Relaxed structures from a DFT study of an O vacancy near the interface of amorphous Al2O3 on amorphous InGaZn4O7

They can include metastable forms and reference structures, such as a clean host or a free molecule. Learned potentials proposed many of the starting structures, and made any amorphous part.

A reaction's end (Al52Ga11H2In11O154Zn44), relaxed in r2SCAN:
274
Lattice="11 0 0 0 11 0 0 0 25.5228" pbc="T T T"
Al 3.613 1.341 0.044
Zn 3.561 4.371 0.041
O 5.519 3.863 0.148
O 8.559 7.747 0.126
Zn 0.551 1.325 0.203
Al 10.675 4.572 0.346
Zn 2.29 6.943 0.34
Zn 10.542 7.881 0.425
Zn 5.076 8.287 0.425
Ga 6.619 0.482 0.517
In 7.559 5.796 0.622
O 7.06 9.73 0.58
O 3.166 8.829 0.758
Zn 8.622 2.267 1.426
O 2.983 5.568 1.436
O 3.959 1.871 1.698
O 10.437 1.546 1.845
O 6.861 1.356 2.119
O 7.783 3.939 2.065
O 10.84 4.48 2.139
O 0.861 7.6 2.104
In 7.911 8.542 2.072
Zn 4.605 6.555 2.153
In 5.714 3.216 2.264
O 8.592 6.558 2.428
Zn 1.365 5.703 2.565
Zn 2.408 8.876 2.598
Zn 10.785 10.918 2.841
O 9.62 9.362 3.001
Ga 3.067 0.956 3.052
O 1.72 10.658 3.062
Zn 0.343 2.796 3.164
H 6.581 6.822 3.183
O 4.916 4.959 3.279
In 8.951 4.838 3.613
Zn 10.613 7.731 3.619
O 3.851 7.88 3.581
O 6.997 9.548 3.647
O 4.445 0.004 3.821
O 2.177 2.444 3.793
H 6.513 7.295 3.765
Zn 6.35 0.64 3.852
O 5.476 2.546 4.38
O 1.965 5.478 4.434
Zn 5.2 9.066 4.402
In 3.46 3.886 4.593
Ga 8.674 10.02 4.636
O 10.213 3.379 4.707
O 10.307 0.174 4.819
Zn 5.717 5.788 4.908
O 0.992 8.384 4.917
O 9.964 6.319 4.973
Zn 2.684 7.298 5.063
O 7.579 5.038 5.264
Zn 1.05 10.334 5.274
O 7.675 0.441 5.353
Zn 4.337 0.606 5.692
In 0.396 4.847 5.737
O 6.389 7.382 5.75
O 8.973 8.642 5.816
Zn 9.471 1.616 5.907
Ga 8.164 6.862 5.963
O 4.63 4.663 6.097
O 2.492 0.297 6.171
In 6.475 3.272 6.17
O 5.047 9.794 6.202
O 1.835 3.608 6.666
In 10.792 7.981 6.667
O 3.308 7.733 6.836
Zn 6.651 10.808 6.913
Zn 1.548 1.686 7.008
O 5.444 1.488 7.053
O 8.228 2.497 7.125
Zn 5.404 8.192 7.294
O 0.606 6.178 7.425
O 0.835 9.566 7.441
Zn 2.916 9.629 7.367
O 10.737 1.516 7.59
O 8.821 6.912 7.761
Zn 4.691 5.134 7.982
O 6.264 4.055 8.198
Zn 2.391 6.809 8.223
O 6.769 9.601 8.416
Zn 9.726 2.896 8.536
Ga 1.985 3.856 8.521
Zn 4.259 1.214 8.577
O 5.598 6.758 8.583
Zn 0.09 10.881 8.637
Zn 7.012 2.361 8.768
O 2.588 2.142 8.896
Zn 7.295 5.636 8.888
Zn 10.257 5.741 8.945
O 3.889 10.322 8.924
O 3.129 5.137 9.139
In 8.37 8.522 9.189
O 8.798 4.489 9.342
O 0.405 4.028 9.414
O 9.552 10.162 9.673
O 2.363 7.752 9.844
O 5.717 1.406 9.93
O 8.577 2.055 10.056
Zn 5.706 10.24 10.07
O 10.44 7.165 10.252
O 1.187 10.991 10.261
O 7.541 7.085 10.442
Zn 5.53 7.291 10.426
In 2.86 9.626 10.679
Ga 8.582 0.385 10.803
In 2.166 1.719 10.982
Ga 1.087 7.28 11.049
Ga 8.436 3.689 11.098
Zn 3.477 5.123 11.218
O 6.614 3.924 11.332
O 4.773 8.859 11.26
O 7.218 10.328 11.307
Ga 5.43 2.487 11.381
Zn 0.422 4.414 11.373
Zn 10.807 10.008 11.411
O 3.728 3.203 11.529
Zn 8.995 6.952 11.748
O 3.505 0.328 11.804
O 9.617 4.947 11.838
O 1.71 5.785 12.038
O 4.941 6.147 11.962
O 1.205 8.826 12.04
O 9.783 0.44 12.179
O 0.735 2.678 12.158
O 9.409 8.659 12.646
Zn 6.479 5.311 12.768
O 8.454 2.65 12.867
Zn 4.735 7.853 12.99
Zn 7.745 9.585 13.013
O 5.653 1.622 13.111
Ga 10.188 2 13.127
Al 4.137 0.535 13.408
O 8.008 6.235 13.605
Zn 0.02 8.586 13.684
Zn 9.669 5.279 13.792
O 3.007 7.535 13.873
Zn 4.308 3.276 14.025
Al 2.002 6.074 14.014
Ga 7.115 2.426 14.102
Zn 1.58 2.681 14.14
O 6.345 8.323 14.1
O 2.717 4.429 14.215
O 0.216 6.668 14.216
O 3.207 1.666 14.281
O 6.183 4.073 14.319
O 4.231 9.984 14.326
O 0.211 1.241 14.402
O 10.515 3.717 14.386
O 7.207 10.638 14.594
O 1.24 9.622 14.831
Al 2.86 8.922 14.936
Al 7.574 7.311 14.967
Al 5.789 9.758 15.251
Al 0.366 10.995 15.546
O 7.797 1.888 15.751
O 9.051 7.815 15.836
O 9.711 10.416 15.944
Al 8.127 0.18 15.966
Al 5.889 4.771 16.044
O 4.341 5.692 15.993
O 1.816 6.007 15.977
Al 0.177 6.709 16.045
O 4.584 3.244 16.136
Al 10.75 3.762 16.106
Al 2.958 4.431 16.129
O 1.487 3.247 16.246
O 6.821 6.367 16.224
O 5.319 0.152 16.551
O 10.097 5.409 16.577
O 3.188 8.415 16.583
O 6.371 8.897 16.696
O 7.385 4.145 16.972
Al 9.729 8.962 16.962
O 0.901 0.525 17.055
Al 4.826 1.781 17.085
O 0.33 8.189 17.062
O 9.842 2.849 17.238
Al 3.502 6.486 17.393
Al 1.611 1.989 17.521
Al 7.948 2.521 17.52
Al 8.532 5.367 17.525
O 7.73 0.019 17.715
Al 6.413 7.453 17.79
Al 1.922 8.65 17.822
O 3.28 1.526 17.929
O 3.06 4.718 17.917
Al 6.074 10.244 17.98
O 6.152 2.319 18.192
O 5.016 6.545 18.423
O 7.772 6.594 18.564
O 2.414 7.19 18.615
O 9.466 9.423 18.661
O 2.21 10.032 18.835
O 1.085 2.928 18.917
O 8.767 1.899 19.098
Al 10.186 3.065 19.096
O 9.163 4.57 19.08
O 5.974 8.811 19.074
Al 8.925 0.136 19.237
Al 3.32 0.34 19.249
O 5.076 0.115 19.343
Al 2.501 4.173 19.472
Al 5.734 3.074 19.713
O 6.445 4.672 20.043
O 3.932 3.087 20.093
O 1.125 5.282 20.056
Al 8.174 5.61 20.143
Al 5.182 5.911 20.064
O 0.718 8.4 20.137
Al 9.991 8.489 20.052
O 10.661 0.246 20.256
Al 2.011 6.949 20.322
Al 1.169 10.136 20.415
O 9.33 6.978 20.462
O 3.559 5.562 20.624
Al 5.029 8.628 20.564
O 7.738 10.792 20.552
O 2.431 0.418 20.786
Al 6.088 0.322 20.888
O 10.517 3.023 20.937
O 3.296 8.325 20.968
O 5.896 2.053 21.148
O 5.84 7.136 21.178
Al 0.563 4.351 21.414
O 9.513 9.174 21.634
Al 10.729 1.422 21.665
O 5.295 9.945 21.686
Al 4.243 2.615 21.839
O 2.179 3.746 22.037
O 8.357 5.536 22.021
O 1.819 6.624 22.128
Al 9.009 7.288 22.184
Al 8.397 10.468 22.217
O 0.941 10.055 22.355
O 9.219 1.116 22.517
Al 3.274 5.321 22.498
Al 2.338 0.308 22.578
Al 2.955 8.06 22.739
O 3.95 1.131 22.765
O 4.704 4.07 22.802
O 1.051 1.605 22.934
O 6.825 0.296 22.999
O 10.783 4.795 22.958
O 7.604 7.949 22.98
Al 5.958 7.209 23.072
O 4.196 6.819 23.154
Al 8.953 4.558 23.325
O 10.417 7.476 23.273
O 7.549 3.356 23.389
Al 10.604 9.295 23.368
Al 5.051 10.53 23.416
O 3.243 9.832 23.486
Al 7.89 1.635 23.558
Al 0.808 6.344 23.652
Al 1.634 3.253 23.77
O 8.956 9.936 23.882
Al 6.033 4.191 23.981
O 2.272 5.079 24.081
O 6.531 5.86 24.185
O 1.916 7.851 24.211
O 5.732 8.82 24.161
Al 7.674 8.893 24.538
O 3.015 2.724 24.749
Al 2.105 9.56 25.006
O 5.041 0.413 25.08
O 0.39 3.151 25.111
O 9.073 4.722 25.107
O 0.281 9.529 25.081
O 8.004 1.456 25.284
O 0.347 6.134 25.428
O 2.166 0.314 25.507

A reaction's end (Al52Ga11H2In11O154Zn44), relaxed in r2SCAN:
274
Lattice="11 0 0 0 11 0 0 0 25.5228" pbc="T T T"
Al 3.607 1.359 0.044
Zn 3.585 4.388 0.026
O 5.502 3.714 0.102
Zn 0.548 1.342 0.205
O 8.509 7.721 0.186
Al 10.716 4.573 0.351
Zn 2.25 7.007 0.354
Zn 10.519 7.888 0.448
Zn 4.982 8.9 0.412
Ga 6.648 0.529 0.501
In 7.652 5.727 0.645
O 7.069 9.768 0.572
O 3.077 8.907 0.776
O 3.064 5.661 1.391
Zn 8.659 2.236 1.476
H 6.195 5.999 1.56
O 3.938 1.871 1.702
H 5.457 7.985 1.715
O 10.473 1.556 1.853
O 6.859 1.366 2.117
O 7.88 3.901 2.124
O 10.912 4.487 2.136
O 0.87 7.593 2.094
In 7.856 8.527 2.108
In 5.745 3.246 2.252
Zn 4.538 6.606 2.31
Zn 1.419 5.716 2.575
O 8.765 6.678 2.638
Zn 2.347 8.891 2.652
Zn 10.783 10.922 2.846
O 9.592 9.411 2.964
Ga 3.074 0.962 3.07
O 1.71 10.685 3.074
Zn 0.37 2.802 3.176
O 4.857 4.933 3.301
Zn 10.487 7.671 3.543
O 3.784 7.9 3.648
O 6.985 9.57 3.645
In 8.976 4.832 3.67
O 2.185 2.437 3.832
O 4.436 10.997 3.835
Zn 6.322 0.656 3.858
O 5.512 2.564 4.356
O 1.968 5.459 4.449
Zn 5.277 8.962 4.422
Ga 8.67 10.032 4.616
O 10.233 3.364 4.72
In 3.464 3.857 4.653
O 10.302 0.173 4.828
Zn 5.742 5.772 4.818
O 0.924 8.363 4.858
O 9.976 6.282 5.089
Zn 2.615 7.295 5.096
O 7.676 0.453 5.342
O 7.568 5.031 5.274
Zn 1.019 10.302 5.277
O 6.361 7.394 5.571
Zn 4.308 0.511 5.716
In 0.413 4.817 5.769
O 8.939 8.637 5.787
Zn 9.464 1.605 5.912
Ga 8.133 6.869 5.918
O 4.668 4.679 6.096
O 2.462 0.24 6.203
In 6.47 3.258 6.173
O 5.1 9.76 6.197
In 10.756 7.927 6.617
O 1.872 3.588 6.676
O 3.278 7.737 6.85
Zn 6.669 10.809 6.907
O 5.418 1.474 7.026
Zn 1.557 1.666 7.024
O 8.223 2.483 7.134
Zn 5.37 8.159 7.24
O 0.775 9.512 7.44
Zn 2.834 9.6 7.427
O 0.612 6.161 7.454
O 10.741 1.505 7.596
O 8.765 6.906 7.738
Zn 4.705 5.129 7.978
O 6.274 4.049 8.208
Zn 2.378 6.792 8.239
O 6.787 9.632 8.429
Zn 9.732 2.881 8.541
Ga 2.007 3.842 8.535
O 5.617 6.77 8.537
Zn 4.265 1.192 8.567
Zn 0.069 10.857 8.63
Zn 7.018 2.354 8.776
Zn 7.323 5.635 8.85
O 2.598 2.127 8.901
O 3.877 10.307 8.922
Zn 10.272 5.728 8.953
O 3.149 5.13 9.143
In 8.37 8.516 9.163
O 8.816 4.481 9.337
O 0.426 4.012 9.425
O 9.543 10.152 9.689
O 5.714 1.402 9.925
O 2.373 7.744 9.857
O 8.582 2.051 10.063
Zn 5.717 10.235 10.067
O 10.443 7.161 10.249
O 1.188 10.977 10.247
O 7.543 7.08 10.425
Zn 5.538 7.287 10.396
In 2.866 9.62 10.689
Ga 8.579 0.382 10.815
In 2.16 1.707 10.979
Ga 8.44 3.687 11.097
Ga 1.087 7.277 11.053
Zn 3.48 5.118 11.223
O 4.783 8.85 11.247
O 6.618 3.915 11.333
O 7.2 10.358 11.338
Ga 5.429 2.482 11.377
Zn 0.426 4.408 11.381
Zn 10.807 10.001 11.403
O 3.727 3.197 11.533
Zn 8.991 6.953 11.737
O 3.501 0.324 11.809
O 9.62 4.946 11.835
O 4.95 6.147 11.942
O 1.712 5.782 12.042
O 1.204 8.823 12.043
O 9.792 0.434 12.182
O 0.739 2.67 12.162
O 9.406 8.654 12.645
Zn 6.481 5.309 12.76
O 8.459 2.648 12.87
Zn 4.741 7.849 12.977
Zn 7.746 9.581 13.016
O 5.65 1.626 13.114
Ga 10.19 1.996 13.128
Al 4.135 0.539 13.411
O 8.008 6.235 13.602
Zn 0.017 8.59 13.684
Zn 9.671 5.285 13.788
O 3.014 7.535 13.868
Zn 4.308 3.275 14.02
Al 2.005 6.077 14.012
Ga 7.116 2.428 14.101
Zn 1.581 2.685 14.141
O 6.343 8.32 14.098
O 2.722 4.433 14.216
O 0.22 6.673 14.219
O 3.206 1.667 14.287
O 6.184 4.076 14.317
O 4.231 9.985 14.321
O 0.208 1.25 14.413
O 10.523 3.727 14.382
O 7.211 10.633 14.598
O 1.24 9.625 14.829
Al 2.861 8.924 14.931
Al 7.573 7.311 14.963
Al 5.787 9.757 15.245
Al 0.367 10.998 15.548
O 7.796 1.889 15.752
O 9.042 7.825 15.837
Al 8.128 0.181 15.967
Al 5.89 4.773 16.041
O 4.345 5.698 15.997
O 1.822 6.013 15.978
Al 0.184 6.712 16.046
O 9.713 10.421 15.95
O 4.585 3.249 16.136
Al 10.751 3.769 16.102
Al 2.963 4.435 16.129
O 1.489 3.255 16.247
O 6.827 6.367 16.226
O 5.32 0.157 16.542
O 10.098 5.416 16.576
O 3.186 8.423 16.58
O 6.351 8.893 16.694
O 7.385 4.147 16.97
Al 9.727 8.965 16.965
O 0.904 0.528 17.057
Al 4.826 1.783 17.083
O 0.329 8.193 17.061
O 9.844 2.856 17.234
Al 3.501 6.493 17.394
Al 1.609 1.996 17.519
Al 7.95 2.527 17.515
Al 8.529 5.375 17.518
O 7.728 0.011 17.715
Al 6.412 7.455 17.791
Al 1.921 8.659 17.816
O 3.278 1.532 17.927
O 3.061 4.725 17.917
Al 6.069 10.24 17.966
O 6.153 2.322 18.191
O 5.013 6.556 18.429
O 7.771 6.599 18.564
O 2.41 7.2 18.614
O 9.469 9.426 18.666
O 2.202 10.036 18.839
O 1.084 2.932 18.918
O 8.771 1.899 19.089
Al 10.185 3.07 19.091
O 9.161 4.574 19.076
O 5.984 8.818 19.079
Al 8.928 0.136 19.234
Al 3.312 0.344 19.244
O 5.07 0.119 19.317
Al 2.501 4.181 19.471
Al 5.728 3.086 19.706
O 6.443 4.679 20.041
O 3.929 3.094 20.088
O 1.123 5.289 20.052
Al 8.173 5.613 20.14
Al 5.181 5.921 20.07
Al 9.989 8.496 20.062
O 0.716 8.405 20.155
O 10.666 0.246 20.259
Al 2.012 6.956 20.322
Al 1.173 10.138 20.424
O 9.322 6.985 20.465
O 3.557 5.572 20.623
Al 5.038 8.631 20.57
O 7.741 10.808 20.556
Al 6.085 0.334 20.838
O 2.444 0.413 20.797
O 10.511 3.027 20.934
O 3.303 8.336 20.969
O 5.889 2.054 21.136
O 5.841 7.14 21.192
Al 0.564 4.354 21.407
O 9.496 9.178 21.643
Al 10.731 1.425 21.662
O 5.309 9.972 21.668
Al 4.24 2.623 21.835
O 2.182 3.754 22.028
O 8.357 5.533 22.018
O 1.817 6.634 22.126
Al 8.996 7.285 22.188
Al 8.383 10.479 22.228
O 0.932 10.065 22.373
O 9.228 1.111 22.524
Al 3.272 5.33 22.497
Al 2.338 0.32 22.591
Al 2.955 8.07 22.738
O 3.961 1.142 22.783
O 4.705 4.077 22.79
O 1.056 1.621 22.917
O 10.788 4.801 22.95
O 6.824 0.321 23.032
O 7.598 7.919 23.015
Al 5.947 7.187 23.1
O 4.184 6.826 23.157
Al 8.967 4.556 23.314
O 10.404 7.476 23.277
O 7.564 3.363 23.382
Al 10.583 9.295 23.366
Al 5.056 10.564 23.383
O 3.248 9.839 23.477
Al 7.91 1.649 23.567
Al 0.808 6.354 23.648
Al 1.637 3.264 23.761
O 8.935 9.926 23.889
Al 6.033 4.177 23.979
O 2.266 5.087 24.077
O 5.732 8.853 24.146
O 6.499 5.844 24.204
O 1.901 7.875 24.201
Al 7.663 8.882 24.553
O 3.012 2.741 24.746
Al 2.052 9.589 24.98
O 5.014 0.338 25.132
O 0.394 3.155 25.096
O 9.112 4.713 25.102
O 0.241 9.53 25.087
O 8.044 1.484 25.292
O 2.147 0.343 25.435
O 0.343 6.15 25.424

A reaction's end (Al52Ga11In11O154Zn44), relaxed in r2SCAN:
272
Lattice="11 0 0 0 11 0 0 0 25.5228" pbc="T T T"
Al 3.621 1.344 0.037
Zn 3.574 4.393 0.072
Zn 0.556 1.333 0.189
O 5.573 3.922 0.173
O 8.561 7.684 0.223
Al 10.657 4.589 0.358
Zn 2.3 6.966 0.357
Zn 10.544 7.902 0.45
Zn 5.075 8.328 0.443
Ga 6.621 0.435 0.528
In 7.451 5.702 0.641
O 7.04 9.678 0.604
O 3.162 8.859 0.764
Zn 8.641 2.185 1.444
O 2.999 5.598 1.451
O 3.969 1.873 1.691
O 10.465 1.525 1.844
O 6.857 1.301 2.128
O 7.832 3.836 2.07
O 0.875 7.618 2.123
In 7.811 8.464 2.137
O 10.798 4.525 2.157
Zn 4.652 6.597 2.164
In 5.746 3.175 2.266
Zn 1.371 5.713 2.566
O 7.934 6.444 2.594
Zn 2.463 8.896 2.613
Zn 10.767 10.864 2.793
O 9.6 9.298 2.973
Ga 3.07 0.975 3.057
O 1.715 10.664 3.067
Zn 0.331 2.799 3.168
O 4.952 4.956 3.214
In 8.912 4.819 3.609
O 3.865 7.873 3.602
Zn 10.69 7.788 3.673
O 7.005 9.598 3.661
O 4.419 0.004 3.832
O 2.181 2.471 3.779
Zn 6.322 0.623 3.877
O 5.486 2.562 4.367
O 1.976 5.489 4.432
Zn 5.311 8.94 4.439
In 3.49 3.909 4.573
Ga 8.679 10.032 4.621
O 10.21 3.369 4.715
Zn 5.825 5.803 4.728
O 10.308 0.166 4.777
O 9.957 6.32 4.865
O 1.021 8.406 4.981
Zn 2.708 7.296 5.083
Zn 1.078 10.367 5.197
O 7.608 5.024 5.311
O 7.698 0.459 5.361
O 6.403 7.408 5.576
Zn 4.316 0.536 5.708
In 0.395 4.856 5.712
O 8.993 8.647 5.791
Zn 9.455 1.618 5.896
Ga 8.172 6.879 5.901
O 4.684 4.739 6.025
O 2.467 0.272 6.198
In 6.457 3.287 6.176
O 5.105 9.777 6.192
O 1.838 3.617 6.659
In 10.783 8.017 6.711
O 3.314 7.744 6.856
Zn 6.668 10.832 6.921
O 5.416 1.487 7.032
Zn 1.543 1.696 7.005
O 8.206 2.492 7.137
Zn 5.407 8.177 7.246
O 0.588 6.183 7.398
Zn 2.856 9.617 7.419
O 0.826 9.546 7.545
O 10.725 1.52 7.577
O 8.812 6.924 7.719
Zn 4.682 5.169 7.915
O 6.229 4.055 8.204
Zn 2.371 6.809 8.223
O 6.785 9.622 8.423
Zn 9.709 2.897 8.524
Ga 1.987 3.861 8.514
O 5.624 6.773 8.537
Zn 4.251 1.22 8.57
Zn 0.071 10.913 8.662
Zn 7.001 2.369 8.773
O 2.577 2.145 8.896
Zn 7.29 5.629 8.861
Zn 10.251 5.739 8.932
O 3.881 10.328 8.927
O 3.14 5.144 9.112
In 8.374 8.522 9.177
O 8.791 4.494 9.332
O 0.406 4.043 9.407
O 9.538 10.171 9.692
O 5.707 1.413 9.928
O 2.367 7.746 9.85
O 8.575 2.062 10.062
Zn 5.704 10.244 10.066
O 10.432 7.17 10.232
O 1.18 0.006 10.279
O 7.539 7.086 10.424
Zn 5.53 7.295 10.396
In 2.853 9.63 10.684
Ga 8.565 0.393 10.816
In 2.168 1.727 10.99
Ga 1.076 7.283 11.043
Ga 8.432 3.696 11.098
Zn 3.474 5.134 11.2
O 4.769 8.854 11.246
O 6.611 3.926 11.335
O 7.192 10.356 11.332
Ga 5.423 2.492 11.381
Zn 0.418 4.416 11.369
Zn 10.797 10.017 11.418
O 3.723 3.213 11.524
Zn 8.985 6.955 11.739
O 3.506 0.331 11.808
O 9.614 4.955 11.832
O 4.943 6.154 11.94
O 1.705 5.789 12.033
O 1.193 8.827 12.037
O 9.768 0.441 12.194
O 0.727 2.682 12.161
O 9.399 8.657 12.644
Zn 6.47 5.316 12.766
O 8.452 2.663 12.874
Zn 4.733 7.855 12.978
Zn 7.738 9.589 13.018
O 5.646 1.634 13.117
Ga 10.182 2.004 13.132
Al 4.134 0.541 13.412
O 8.002 6.237 13.606
Zn 0.012 8.586 13.683
Zn 9.663 5.282 13.789
O 3.007 7.537 13.872
Zn 4.303 3.28 14.032
Al 1.998 6.079 14.014
Ga 7.111 2.435 14.107
Zn 1.572 2.688 14.145
O 6.337 8.323 14.104
O 2.712 4.434 14.22
O 0.212 6.671 14.219
O 3.2 1.672 14.281
O 6.177 4.082 14.325
O 4.226 9.989 14.331
O 0.204 1.248 14.41
O 10.512 3.725 14.393
O 7.202 10.638 14.603
O 1.233 9.623 14.83
Al 2.855 8.924 14.938
Al 7.569 7.312 14.969
Al 5.783 9.758 15.256
Al 0.361 10.996 15.548
O 7.789 1.893 15.757
O 9.046 7.82 15.84
Al 8.12 0.184 15.973
O 4.336 5.697 16.003
O 1.811 6.014 15.981
Al 0.171 6.714 16.049
O 9.706 10.421 15.955
O 4.578 3.248 16.142
Al 10.744 3.766 16.113
Al 2.951 4.437 16.134
Al 5.884 4.776 16.05
O 6.817 6.371 16.231
O 1.482 3.252 16.253
O 5.313 0.156 16.56
O 10.094 5.413 16.587
O 3.18 8.421 16.587
O 6.364 8.9 16.703
O 7.38 4.148 16.982
Al 9.723 8.965 16.971
O 0.904 0.523 17.056
Al 4.82 1.784 17.093
O 0.324 8.194 17.068
O 9.837 2.852 17.247
Al 3.495 6.492 17.401
Al 1.606 1.99 17.526
Al 7.942 2.523 17.528
Al 8.53 5.368 17.535
O 7.725 0.024 17.724
Al 6.409 7.455 17.796
Al 1.916 8.658 17.827
O 3.275 1.53 17.939
O 3.051 4.724 17.923
Al 6.068 10.248 17.986
O 6.145 2.323 18.201
O 5.009 6.552 18.433
O 7.767 6.595 18.573
O 2.404 7.196 18.623
O 9.46 9.425 18.673
O 2.204 10.035 18.849
O 1.078 2.929 18.924
O 8.762 1.901 19.108
Al 10.181 3.065 19.107
O 9.16 4.571 19.091
O 5.972 8.815 19.081
Al 8.919 0.138 19.25
Al 3.315 0.345 19.261
O 5.072 0.117 19.354
Al 2.492 4.175 19.476
Al 5.724 3.079 19.721
O 3.922 3.092 20.099
O 6.439 4.676 20.054
O 1.12 5.28 20.073
Al 5.178 5.919 20.075
Al 9.983 8.495 20.068
Al 8.17 5.611 20.153
O 0.71 8.404 20.156
O 10.656 0.246 20.27
Al 2.005 6.953 20.331
Al 1.164 10.139 20.428
O 9.32 6.982 20.475
O 3.555 5.569 20.634
Al 5.024 8.633 20.569
O 7.738 10.792 20.569
O 2.426 0.423 20.801
Al 6.087 0.327 20.901
O 10.516 3.018 20.952
O 3.292 8.329 20.975
O 5.883 2.057 21.156
O 5.841 7.145 21.189
Al 0.562 4.346 21.431
Al 10.727 1.417 21.685
O 9.505 9.171 21.656
O 5.292 9.947 21.693
Al 4.226 2.618 21.845
O 8.361 5.526 22.03
O 2.181 3.747 22.055
O 1.814 6.629 22.14
Al 9.011 7.279 22.2
Al 8.384 10.458 22.243
O 0.93 10.068 22.372
O 9.223 1.1 22.545
Al 3.27 5.329 22.507
Al 2.334 0.316 22.595
Al 2.952 8.063 22.746
O 3.942 1.14 22.784
O 4.7 4.073 22.805
O 6.819 0.299 23
O 1.049 1.616 22.96
O 10.784 4.793 22.978
O 7.614 7.919 23.022
Al 5.95 7.217 23.082
O 4.19 6.823 23.158
Al 8.954 4.558 23.342
O 10.417 7.476 23.29
O 7.551 3.35 23.403
Al 10.596 9.296 23.382
Al 5.054 10.519 23.424
O 3.242 9.833 23.487
Al 7.886 1.628 23.573
Al 0.812 6.35 23.672
Al 1.644 3.272 23.794
O 8.942 9.912 23.914
Al 6.033 4.192 23.968
O 2.273 5.091 24.095
O 6.513 5.862 24.188
O 1.914 7.859 24.223
O 5.73 8.818 24.163
Al 7.696 8.838 24.59
O 3.041 2.752 24.767
Al 2.102 9.571 25.006
O 5.045 0.402 25.086
O 0.402 3.173 25.14
O 9.055 4.734 25.123
O 0.279 9.54 25.095
O 7.999 1.418 25.293
O 0.345 6.147 25.449
O 2.169 0.329 25.483
